Relaxed structures: P4/mmm BaNb4O6(001) on C2/m Ni3Sn4(001)

3 cells of BaNb4O6(001) on 2 of Ni3Sn4(001), with [100] along [010]; the film is strained by −3.2% and −3.4% in the plane and +2.4% along its normal. The learned potential PET-MAD placed the film on the substrate, for up to three pairs of terminations. DFT then relaxed up to 6 Å on each side of the interface, with the rest of the substrate held and the rest of the film rigid, and the same atoms of each slab alone.

The interface (6 Ba, 24 Nb, 18 Ni, 36 O and 24 Sn atoms), relaxed in r2SCAN+rVV10:
108
Lattice="4.0406 0 0 0 12.1352 0 0 0 43.2" pbc="T T F"
Sn 2.02 2.15 6.581
Sn 4.04 8.218 6.581
Ni 0 0.564 6.669
Ni 2.02 6.631 6.669
Sn 4.039 5.04 7.041
Sn 2.019 11.107 7.041
Ni 4.039 2.737 8.09
Ni 2.019 8.804 8.09
Sn 0 0.365 9.116
Sn 2.021 6.432 9.116
Sn 2.019 3.193 9.639
Sn 4.04 9.261 9.639
Ni 0 4.867 9.806
Ni 2.02 10.935 9.806
Ni 2.02 5.277 11.439
Ni 0 11.344 11.439
Sn 2.02 0.915 11.555
Sn 0 6.983 11.555
Sn 0 3.708 12.186
Sn 2.02 9.775 12.186
Ni 0 1.363 13.128
Ni 2.02 7.43 13.128
Sn 2.02 5.085 14.069
Sn 0 11.153 14.069
Sn 2.02 1.81 14.7
Sn 0 7.878 14.7
Ni 0 3.517 14.816
Ni 2.02 9.584 14.816
Ni 2.021 3.935 16.484
Ni 0.001 9.985 16.495
Sn 2.021 11.675 16.494
Sn 0.001 5.619 16.555
Sn 0.001 2.398 17.219
Sn 2.021 8.479 17.224
Ni 0.001 0.016 18.074
Ni 2.021 6.112 18.222
Sn 2.022 3.78 19.14
Sn 0.001 9.922 19.202
Sn 2.021 0.552 19.474
Sn 0.001 6.79 19.498
Ni 0.002 2.222 19.816
Ni 2.021 8.367 19.837
Nb 2.023 2.312 21.838
Nb 2.024 10.35 21.908
O 2.023 0.249 21.999
O 0.003 2.272 21.977
O 2.023 4.31 22.034
O 0.003 6.296 21.988
Nb 2.023 6.308 21.968
O 2.023 8.335 21.963
O 0.003 10.385 21.995
O 0.003 0.253 24.079
Nb 2.023 0.257 24.076
Nb 0.003 2.268 24.082
O 0.003 4.29 24.092
Nb 2.023 4.286 24.099
Nb 0.003 6.314 24.078
O 0.003 8.341 24.079
Nb 2.023 8.348 24.069
Nb 0.003 10.368 24.06
Nb 2.024 2.272 26.143
Nb 2.023 6.315 26.143
Nb 2.024 10.365 26.138
O 2.023 0.254 26.227
O 0.003 2.268 26.222
O 2.023 4.292 26.246
O 0.003 6.324 26.217
O 2.023 8.342 26.206
O 0.003 10.366 26.216
Ba 0.004 0.25 28.281
O 2.024 2.272 28.279
Ba 0.004 4.295 28.281
O 2.024 6.317 28.279
Ba 0.004 8.34 28.281
O 2.024 10.362 28.279
O 2.023 0.25 30.34
O 0.004 2.273 30.339
O 2.023 4.295 30.34
O 0.004 6.318 30.339
O 2.023 8.34 30.34
O 0.004 10.363 30.339
Nb 2.024 2.272 30.407
Nb 2.024 6.317 30.407
Nb 2.024 10.363 30.407
O 0.003 0.248 32.489
Nb 2.024 0.247 32.47
Nb 0.005 2.27 32.47
O 0.003 4.293 32.489
Nb 2.024 4.292 32.47
Nb 0.005 6.315 32.47
O 0.003 8.338 32.489
Nb 2.024 8.337 32.47
Nb 0.005 10.36 32.47
O 2.022 0.249 34.629
O 0.005 2.272 34.629
Nb 2.025 2.273 34.559
O 2.022 4.294 34.629
O 0.005 6.317 34.629
Nb 2.025 6.318 34.559
O 2.022 8.339 34.629
O 0.005 10.363 34.629
Nb 2.025 10.363 34.559
Ba 0.008 0.251 36.589
Ba 0.008 4.296 36.589
Ba 0.008 8.341 36.589
O 2.022 2.273 36.652
O 2.022 6.318 36.652
O 2.022 10.363 36.652

The strained slab of P4/mmm BaNb4O6(001) alone (6 Ba, 24 Nb and 36 O atoms), relaxed in r2SCAN+rVV10:
66
Lattice="4.0406 0 0 0 12.1352 0 0 0 28" pbc="T T F"
O 2.024 0.235 6.665
O 0.004 2.258 6.668
O 2.024 4.28 6.665
O 0.004 6.305 6.668
O 2.024 8.325 6.665
O 0.004 10.349 6.668
Nb 2.025 2.258 6.756
Nb 2.025 6.303 6.756
Nb 2.025 10.348 6.756
Nb 0.004 2.258 8.748
Nb 0.004 6.303 8.748
Nb 0.004 10.348 8.748
O 0.004 0.235 8.84
Nb 2.024 0.236 8.754
O 0.004 4.281 8.84
Nb 2.024 4.279 8.754
O 0.004 8.326 8.841
Nb 2.024 8.325 8.754
Nb 2.024 2.258 10.848
Nb 2.024 6.303 10.849
Nb 2.024 10.348 10.849
O 2.024 0.236 10.913
O 0.003 2.258 10.907
O 2.024 4.281 10.913
O 0.003 6.303 10.907
O 2.024 8.326 10.914
O 0.003 10.348 10.907
Ba 0.004 0.236 12.971
O 2.024 2.258 12.969
Ba 0.004 4.281 12.971
O 2.024 6.303 12.969
Ba 0.004 8.326 12.971
O 2.024 10.348 12.969
O 2.023 0.236 15.029
O 0.004 2.259 15.028
O 2.023 4.281 15.029
O 0.004 6.304 15.028
O 2.023 8.326 15.029
O 0.004 10.349 15.028
Nb 2.024 2.258 15.097
Nb 2.024 6.303 15.097
Nb 2.024 10.348 15.097
O 0.003 0.233 17.178
Nb 2.024 0.233 17.159
Nb 0.005 2.256 17.16
O 0.003 4.279 17.178
Nb 2.024 4.278 17.159
Nb 0.005 6.301 17.16
O 0.003 8.324 17.178
Nb 2.024 8.323 17.159
Nb 0.005 10.346 17.16
Nb 2.025 2.258 19.248
Nb 2.025 6.303 19.248
Nb 2.025 10.348 19.248
O 2.022 0.235 19.318
O 0.005 2.258 19.318
O 2.022 4.28 19.318
O 0.005 6.303 19.318
O 2.022 8.325 19.318
O 0.005 10.348 19.318
Ba 0.008 0.236 21.278
O 2.022 2.259 21.341
Ba 0.008 4.282 21.278
O 2.022 6.304 21.341
Ba 0.008 8.326 21.278
O 2.022 10.349 21.341

The interface (6 Ba, 24 Nb, 18 Ni, 36 O and 24 Sn atoms), relaxed in r2SCAN+rVV10:
108
Lattice="4.0406 0 0 0 12.1352 0 0 0 44.8" pbc="T T F"
Sn 2.02 2.15 6.876
Sn 4.04 8.218 6.876
Ni 0 0.564 6.963
Ni 2.02 6.631 6.963
Sn 4.039 5.04 7.336
Sn 2.019 11.107 7.336
Ni 4.039 2.737 8.385
Ni 2.019 8.804 8.385
Sn 0 0.365 9.411
Sn 2.021 6.432 9.411
Sn 2.019 3.193 9.934
Sn 4.04 9.261 9.934
Ni 0 4.867 10.101
Ni 2.02 10.935 10.101
Ni 2.02 5.277 11.734
Ni 0 11.344 11.734
Sn 2.02 0.915 11.849
Sn 0 6.983 11.849
Sn 0 3.708 12.481
Sn 2.02 9.775 12.481
Ni 0 1.363 13.422
Ni 2.02 7.43 13.422
Sn 2.02 5.085 14.363
Sn 0 11.153 14.363
Sn 2.02 1.81 14.995
Sn 0 7.878 14.995
Ni 0 3.517 15.111
Ni 2.02 9.584 15.111
Ni 2.02 3.919 16.771
Ni 4.04 9.994 16.777
Sn 4.04 5.59 16.908
Sn 2.019 11.663 16.949
Sn 4.04 2.336 17.414
Sn 2.02 8.412 17.42
Ni 2.02 6.049 18.414
Ni 4.039 12.128 18.465
Sn 2.018 3.728 19.488
Sn 4.04 9.786 19.493
Ni 4.038 2.142 19.849
Ni 2.02 8.163 19.846
Sn 2.018 0.526 20.012
Sn 0 6.513 19.954
Ba 4.029 4.18 22.945
Ba 4.03 0.132 23.032
Ba 4.024 8.274 23.067
O 2.005 2.218 23.278
O 2.006 6.19 23.27
O 2.005 10.263 23.283
Nb 2.005 2.182 25.242
Nb 2.005 6.214 25.23
O 2.005 8.24 25.248
O 2.005 0.159 25.251
O 4.026 2.171 25.252
O 2.004 4.2 25.258
O 4.026 6.229 25.252
Nb 2.005 10.27 25.265
O 4.025 10.27 25.257
Nb 2.005 0.159 27.393
O 4.025 0.155 27.384
Nb 4.025 2.178 27.392
Nb 2.005 4.202 27.395
O 4.025 4.2 27.376
Nb 4.025 6.221 27.392
Nb 2.005 8.24 27.391
O 4.025 8.244 27.38
Nb 4.025 10.267 27.393
O 2.005 0.155 29.526
Nb 2.005 2.177 29.458
O 4.026 2.178 29.526
O 2.005 4.2 29.526
Nb 2.005 6.222 29.458
O 4.026 6.223 29.526
O 2.005 8.245 29.526
Nb 2.005 10.267 29.458
O 4.026 10.268 29.526
Ba 4.026 0.155 31.585
O 2.005 2.178 31.583
Ba 4.026 4.2 31.585
O 2.005 6.223 31.583
Ba 4.026 8.245 31.585
O 2.005 10.268 31.583
O 2.006 0.155 33.628
O 4.026 2.175 33.628
O 2.006 4.2 33.628
O 4.026 6.22 33.628
O 2.006 8.245 33.628
O 4.026 10.265 33.628
Nb 2.006 2.178 33.675
Nb 2.006 6.223 33.675
Nb 2.006 10.268 33.675
O 4.028 0.153 35.647
O 4.028 4.198 35.647
O 4.028 8.243 35.647
Nb 2.008 0.147 35.801
Nb 4.029 2.175 35.802
Nb 2.008 4.192 35.801
Nb 4.029 6.221 35.802
Nb 2.008 8.237 35.801
Nb 4.029 10.265 35.802
Nb 2.009 2.182 37.774
Nb 2.009 6.227 37.774
Nb 2.009 10.272 37.774
O 2.004 0.156 37.894
O 4.027 2.176 37.891
O 2.004 4.202 37.894
O 4.027 6.221 37.891
O 2.004 8.246 37.894
O 4.027 10.266 37.891

The strained slab of P4/mmm BaNb4O6(001) alone (6 Ba, 24 Nb and 36 O atoms), relaxed in r2SCAN+rVV10:
66
Lattice="4.0406 0 0 0 12.1352 0 0 0 28" pbc="T T F"
O 2 2.182 6.666
O 2.001 6.226 6.666
O 2.001 10.271 6.666
Ba 4.027 0.153 6.754
Ba 4.027 4.199 6.754
Ba 4.024 8.246 6.754
O 2.004 0.157 8.694
O 4.023 2.179 8.695
O 2.004 4.202 8.694
O 4.023 6.224 8.695
O 2.004 8.247 8.694
O 4.023 10.269 8.695
Nb 2.003 2.179 8.76
Nb 2.003 6.224 8.76
Nb 2.003 10.269 8.761
Nb 2.003 0.159 10.844
O 4.024 0.157 10.844
Nb 4.023 2.18 10.844
Nb 2.003 4.203 10.844
O 4.024 4.202 10.847
Nb 4.023 6.225 10.844
Nb 2.003 8.247 10.844
O 4.024 8.247 10.845
Nb 4.023 10.27 10.843
Nb 2.003 2.179 12.904
Nb 2.003 6.224 12.904
Nb 2.003 10.269 12.904
O 2.003 0.157 12.973
O 4.024 2.18 12.973
O 2.003 4.202 12.973
O 4.024 6.225 12.973
O 2.003 8.247 12.973
O 4.024 10.27 12.973
Ba 4.024 0.157 15.032
O 2.003 2.179 15.03
Ba 4.024 4.202 15.032
O 2.003 6.224 15.03
Ba 4.024 8.247 15.032
O 2.003 10.27 15.03
O 2.004 0.157 17.075
Nb 2.005 2.179 17.122
O 4.024 2.176 17.075
O 2.004 4.202 17.075
Nb 2.005 6.224 17.122
O 4.024 6.221 17.075
O 2.004 8.247 17.075
Nb 2.005 10.27 17.122
O 4.024 10.267 17.075
O 4.026 0.154 19.094
O 4.026 4.199 19.094
O 4.026 8.245 19.094
Nb 2.006 0.149 19.248
Nb 4.027 2.177 19.249
Nb 2.006 4.194 19.248
Nb 4.027 6.222 19.249
Nb 2.006 8.239 19.248
Nb 4.027 10.267 19.249
Nb 2.007 2.184 21.221
Nb 2.007 6.229 21.221
Nb 2.007 10.274 21.221
O 2.002 0.158 21.341
O 4.025 2.178 21.338
O 2.002 4.203 21.341
O 4.025 6.223 21.338
O 2.002 8.248 21.341
O 4.025 10.268 21.338
